Relaxed structures: amorphous Fe69Ni14Zr9Y8

A learned potential made each cell by melting and quenching, and DFT then relaxed it at 0 K.

A cell of the glass, with its volume free (69 Fe, 14 Ni, 8 Y and 9 Zr atoms), relaxed in r2SCAN:
100
Lattice="11.2245 0 0 0 11.2245 0 0 0 11.2245" pbc="T T T"
Fe 10.524 5.31 0.013
Fe 9.628 3.059 0.212
Fe 10.634 8.353 0.306
Fe 8.548 0.864 0.38
Y 4.703 1.272 0.598
Fe 4.286 5.871 0.566
Ni 6.616 10.519 0.584
Fe 0.73 3.56 0.797
Zr 1.749 10.701 0.811
Fe 8.236 4.681 1.049
Fe 3.082 3.81 1.185
Fe 10.2 10.514 1.207
Fe 4.222 9.768 1.339
Fe 8.418 8.881 1.435
Fe 5.614 3.862 1.552
Y 1.49 6.415 1.59
Fe 9.622 6.672 1.9
Ni 1.976 1.761 2.04
Ni 7.618 2.559 2.114
Zr 6.7 6.322 2.346
Fe 4.207 7.595 2.309
Fe 7.946 0.103 2.441
Fe 10.413 4.472 2.382
Y 10.399 1.73 2.724
Fe 11.113 8.607 2.709
Fe 2.377 9.093 2.837
Fe 3.934 5.273 2.93
Fe 5.777 1.364 3.131
Fe 3.515 0.168 3.23
Fe 3.835 2.819 3.273
Fe 1.474 3.996 3.296
Y 6.202 9.451 3.349
Fe 0.934 10.887 3.455
Ni 8.713 7.974 3.637
Fe 8.409 4.254 3.699
Fe 9.633 10.172 3.713
Fe 5.956 4.061 4.13
Ni 2.329 6.762 4.26
Zr 10.601 6.194 4.453
Fe 4.973 6.859 4.546
Fe 1.782 1.814 4.591
Fe 3.754 8.87 4.665
Fe 10.402 3.425 5.029
Fe 0.93 8.859 5.006
Y 7.615 1.61 5.239
Fe 4.522 1.66 5.232
Fe 3.936 4.891 5.314
Fe 2.495 10.711 5.334
Fe 1.462 4.839 5.539
Zr 7.484 6.729 5.468
Ni 5.233 10.79 5.481
Fe 7.965 10.063 5.594
Fe 9.794 8.564 5.688
Zr 10.908 0.263 5.862
Fe 5.682 8.602 6.195
Fe 3.005 3.05 6.28
Ni 5.707 3.519 6.424
Fe 8.14 4.284 6.374
Ni 0.43 7.07 6.577
Fe 0.716 2.78 6.836
Fe 10.536 4.797 7.034
Ni 5.549 6.061 7.016
Y 3.092 7.294 6.952
Fe 2.307 0.927 7.124
Fe 9.662 2.488 7.276
Ni 9.24 6.745 7.281
Ni 7.92 8.739 7.475
Fe 3.922 10.138 7.514
Fe 1.461 9.85 7.551
Fe 6.409 10.685 7.619
Fe 8.802 0.088 7.66
Fe 10.366 9.434 7.795
Fe 3.921 4.458 7.948
Fe 1.561 4.955 7.906
Ni 7.391 2.283 8.021
Zr 4.8 1.68 8.22
Fe 0.225 0.967 8.536
Fe 5.497 8.417 8.529
Fe 6.213 4.296 8.594
Ni 2.396 2.751 8.665
Fe 7.226 6.771 8.767
Zr 8.749 4.545 9.198
Y 11.084 7.021 9.156
Ni 2.53 0.141 9.415
Fe 0.091 3.47 9.426
Fe 4.639 6.187 9.404
Fe 9.247 1.616 9.49
Fe 6.926 0.644 9.71
Fe 4.937 10.411 9.797
Zr 8.468 9.578 9.904
Fe 0.035 10.178 9.911
Y 2.85 8.39 10.198
Fe 2.282 4.917 10.257
Fe 4.5 3.771 10.363
Fe 7.031 2.87 10.696
Fe 2.192 2.146 10.789
Fe 6.488 5.331 10.807
Fe 11.16 1.233 11.038
Fe 8.481 6.87 10.996
Zr 5.95 8.068 11.151

A cell of the glass, with its volume free (69 Fe, 14 Ni, 8 Y and 9 Zr atoms), relaxed in r2SCAN:
100
Lattice="11.2262 0 0 0 11.2262 0 0 0 11.2262" pbc="T T T"
Fe 1.789 5.69 0.057
Fe 2.509 0.804 0.268
Fe 8.418 2.836 0.308
Fe 4.238 4.771 0.374
Fe 3.422 9.652 0.369
Fe 4.006 7.266 0.544
Fe 1.629 3.303 0.672
Fe 6.859 5.118 0.71
Fe 10.897 7.157 0.695
Fe 5.024 0.485 0.802
Fe 6.511 7.393 0.95
Fe 9.262 5.272 1.216
Fe 7.362 0.464 1.354
Fe 6.14 2.778 1.385
Y 0.697 9.818 1.463
Zr 8.686 9.127 1.588
Fe 9.693 0.641 1.919
Fe 10.292 3.014 1.926
Fe 0.336 5.145 1.939
Fe 0.899 1.399 2.049
Fe 1.848 7.253 2.092
Zr 5.547 9.531 2.269
Zr 3.544 2.57 2.366
Fe 2.683 5.058 2.385
Ni 3.251 11.175 2.403
Fe 8.055 6.708 2.667
Fe 7.648 4.211 2.754
Y 5.121 6.148 3.014
Fe 5.559 1.049 3.13
Fe 10.6 7.222 3.07
Fe 7.947 1.988 3.315
Fe 3.203 8.892 3.27
Fe 1.08 3.327 3.47
Fe 7.463 10.935 3.694
Fe 5.715 3.396 4.042
Ni 7.045 8.426 4.042
Fe 10.22 1.686 4.227
Zr 9.882 4.636 4.17
Fe 1.105 5.774 4.187
Zr 1.548 0.089 4.324
Fe 1.137 8.372 4.291
Y 9.849 9.842 4.48
Fe 4.596 10.605 4.593
Fe 3.146 4.195 4.825
Fe 7.233 5.469 4.803
Fe 3.031 6.878 4.795
Fe 8.843 7.241 4.891
Fe 3.747 1.72 5.027
Fe 4.929 8.288 5.414
Fe 7.727 3.216 5.53
Fe 6.209 1.211 5.554
Ni 1.074 2.34 5.577
Fe 2.803 9.533 5.656
Fe 5.008 5.659 5.797
Fe 6.882 9.998 5.847
Fe 10.927 7.122 5.884
Fe 8.504 0.771 6.023
Fe 5.173 3.275 6.423
Fe 6.903 7.286 6.392
Fe 10.841 0.421 6.536
Fe 9.94 2.762 6.471
Ni 0.517 9.463 6.474
Zr 0.835 4.642 6.674
Ni 2.012 0.455 6.837
Fe 2.899 2.736 7.141
Zr 8.86 5.405 7.072
Ni 3.322 5.146 7.254
Zr 4.418 10.944 7.261
Y 2.247 7.642 7.38
Ni 6.149 9.065 7.806
Fe 6.296 4.843 7.913
Fe 5 7.011 7.923
Y 9.129 9.326 7.859
Fe 7.095 0.296 7.973
Fe 0.563 2.077 8.02
Fe 7.782 2.817 8.139
Ni 9.448 1.107 8.45
Fe 5.328 2.051 8.485
Ni 7.522 7.039 8.707
Ni 10.151 3.619 8.779
Fe 4.107 4.096 9.099
Y 10.961 6.657 9.22
Y 1.284 10.343 9.159
Fe 2.648 1.744 9.271
Fe 1.585 4.006 9.376
Ni 3.944 8.745 9.416
Fe 3.266 6.322 9.574
Fe 8.321 4.85 9.828
Fe 4.296 0.044 9.856
Fe 5.775 6.175 10.061
Fe 6.286 3.639 10.157
Fe 6.744 1.275 10.344
Y 6.533 9.465 10.338
Ni 10.145 9.1 10.624
Ni 8.901 11.198 10.649
Zr 10.953 1.604 10.722
Ni 1.805 8.021 10.708
Fe 8.487 7.071 10.848
Fe 4.305 2.413 10.865
Fe 10.803 4.36 10.923

A cell of the glass, with its volume free (69 Fe, 14 Ni, 8 Y and 9 Zr atoms), relaxed in r2SCAN:
100
Lattice="11.2249 0 0 0 11.2249 0 0 0 11.2249" pbc="T T T"
Y 1.394 9.822 0.046
Fe 7.285 3.083 0.235
Fe 1.146 6.546 0.165
Fe 7.756 10.124 0.498
Fe 8.732 5.021 0.799
Fe 9.651 2.631 0.919
Fe 3.357 7.242 0.928
Ni 9.958 0.115 0.998
Fe 3.374 3.023 0.975
Ni 3.616 0.595 1.167
Y 5.581 5.383 1.252
Fe 11.164 4.461 1.355
Y 10.047 7.948 1.439
Fe 7.778 1.12 1.543
Zr 1.024 1.608 1.462
Fe 2.38 5.066 1.528
Fe 5.577 2.357 1.907
Fe 7.116 8.275 1.985
Fe 5.792 10.838 2.073
Ni 1.472 7.725 2.298
Fe 7.717 3.446 2.642
Ni 7.969 6.167 2.631
Ni 5.06 8.264 2.83
Fe 11.037 10.911 3.086
Fe 9.771 1.781 3.214
Ni 1.318 3.238 3.248
Y 2.841 9.848 3.163
Fe 9.706 4.401 3.333
Fe 3.452 6.667 3.297
Fe 3.607 4.191 3.443
Zr 8.408 10.264 3.381
Fe 6.769 1.321 3.793
Zr 3.824 1.539 3.793
Y 0.783 5.76 3.885
Fe 5.634 5.984 3.921
Fe 0.076 8.788 3.989
Fe 5.904 3.568 4.234
Fe 9.317 7.255 4.219
Ni 7.034 7.891 4.43
Fe 5.703 10.236 4.375
Fe 1.208 1.107 4.555
Fe 7.783 5.248 4.813
Ni 2.039 7.859 4.982
Fe 8.547 2.899 5.08
Fe 10.925 3 5.304
Fe 10.198 0.644 5.404
Fe 2.014 3.339 5.615
Fe 3.383 5.5 5.574
Fe 7.883 0.621 5.724
Zr 4.597 7.876 5.655
Ni 9.588 9.58 5.654
Fe 10.01 5.173 5.805
Fe 0.985 10.303 5.855
Fe 5.46 0.915 6
Fe 4.345 3.31 6.04
Fe 10.868 7.542 5.965
Fe 3.708 10.284 6.05
Fe 5.836 5.425 6.229
Fe 8.314 7.164 6.444
Fe 6.679 2.955 6.606
Fe 1.235 5.588 6.636
Fe 3 1.245 6.677
Zr 6.942 9.574 6.744
Fe 0.596 1.073 7.254
Fe 9.126 2.193 7.512
Zr 1.649 8.161 7.513
Zr 8.195 4.855 7.783
Fe 9.408 11.116 7.778
Fe 3.682 6.241 7.887
Fe 9.709 8.75 7.923
Fe 7.052 0.857 8.015
Fe 2.893 3.923 7.963
Fe 10.433 6.415 7.981
Fe 6.243 6.978 7.989
Zr 0.08 3.613 8.065
Fe 4.877 2.167 8.19
Fe 4.404 8.633 8.239
Fe 2.615 10.487 8.197
Fe 4.902 11.007 8.246
Fe 5.373 4.552 8.417
Ni 0.313 10.347 8.694
Ni 7.044 2.864 9.123
Fe 1.369 5.8 9.065
Fe 7.356 10.165 9.337
Fe 10.831 1.287 9.828
Y 2.573 1.57 9.751
Fe 11.127 7.869 9.769
Fe 2.77 7.616 9.875
Fe 9.298 3.404 9.951
Ni 5.014 6.638 9.976
Ni 7.037 5.063 10.124
Y 8.081 7.504 10.106
Fe 8.488 1.018 10.194
Fe 9.754 10.031 10.222
Fe 10.377 5.533 10.295
Fe 3.259 5.045 10.373
Ni 5.014 3.39 10.491
Zr 5.763 0.9 10.712
Fe 1.031 3.838 10.667
Y 4.983 9.173 11.052

A cell of the glass, with its volume free (69 Fe, 14 Ni, 8 Y and 9 Zr atoms), relaxed in r2SCAN:
100
Lattice="11.2396 0 0 0 11.2396 0 0 0 11.2396" pbc="T T T"
Fe 11.065 4.827 0.055
Fe 1.518 3.021 0.337
Y 8.361 10.818 0.527
Fe 6.211 8.835 0.639
Ni 4.295 10.377 0.758
Fe 4.106 7.889 0.942
Fe 10.228 2.906 0.973
Fe 6.309 4.196 0.992
Fe 8.353 7.772 1.079
Fe 8.675 5.129 1.201
Fe 7.843 2.336 1.292
Zr 2.135 5.807 1.298
Fe 10.649 6.837 1.429
Y 1.554 9.174 1.425
Zr 3.095 1.241 1.906
Fe 4.063 3.951 1.875
Fe 5.927 0.033 2.032
Zr 6.033 6.516 2.465
Fe 9.945 8.901 2.487
Fe 10.593 4.632 2.72
Y 10.718 0.899 2.761
Fe 5.667 2.31 2.776
Fe 1.459 3.496 2.811
Fe 7.352 9.247 2.797
Fe 7.758 0.837 3.193
Fe 8.89 6.624 3.239
Ni 3.265 7.394 3.195
Zr 8.06 3.655 3.486
Zr 4.668 9.431 3.465
Ni 3.012 5.249 3.826
Fe 1.855 10.839 3.762
Zr 0.538 6.866 3.905
Fe 3.487 2.952 4.115
Fe 5.418 4.484 4.056
Ni 8.946 10.268 4.189
Fe 3.945 0.656 4.384
Fe 11.222 9.492 4.494
Fe 1.468 1.766 4.618
Ni 7.112 8.07 4.773
Ni 6.406 11.086 4.793
Fe 2.396 8.833 4.888
Ni 9.715 5.119 5.05
Fe 10.377 2.744 5.09
Fe 7.275 5.789 5.056
Fe 1.159 4.208 5.18
Ni 9.63 7.708 5.209
Fe 4.781 6.856 5.324
Fe 8.47 1.243 5.431
Fe 10.777 0.368 5.584
Zr 5.711 2.462 5.681
Fe 3.694 4.523 5.986
Fe 2.343 6.542 5.956
Fe 1.951 10.98 6.087
Fe 5.742 9.316 6.161
Fe 8.182 3.472 6.444
Fe 3.03 2.138 6.545
Fe 4.411 0.007 6.591
Fe 11.141 6.199 6.581
Fe 0.639 8.52 6.583
Ni 5.913 4.961 6.816
Y 8.587 9.661 6.762
Fe 6.84 0.665 7.2
Fe 0.72 1.878 7.221
Fe 10.452 3.895 7.168
Fe 1.705 4.444 7.532
Ni 5.912 7.462 7.47
Zr 3.318 8.767 7.49
Fe 9.501 1.44 7.61
Y 8.296 6.189 7.734
Fe 0.086 10.652 7.708
Fe 3.916 6.092 8.043
Ni 6.622 2.935 8.197
Fe 4.173 3.748 8.194
Fe 1.517 6.915 8.26
Fe 2.562 0.096 8.389
Fe 4.661 1.49 8.44
Fe 10.379 7.986 8.614
Fe 10.929 5.477 8.898
Fe 2.349 2.446 9.058
Y 5.742 10.206 9.23
Fe 9.442 10.264 9.212
Ni 7.788 0.879 9.317
Fe 0.197 3.249 9.378
Fe 5.872 4.905 9.359
Fe 1.074 9.157 9.382
Fe 5.346 7.511 9.729
Y 8.617 3.531 9.911
Fe 2.134 4.993 9.866
Fe 7.951 8.354 9.876
Fe 2.945 7.398 10.132
Ni 3.186 9.712 10.145
Y 0.272 0.622 10.374
Fe 9.431 6.513 10.479
Ni 3.293 0.849 10.57
Fe 0.625 7.042 10.561
Fe 3.799 3.454 10.745
Fe 7.042 6.263 10.942
Fe 10.299 8.865 11.036
Zr 5.722 1.746 11.083
Fe 4.539 5.707 11.185
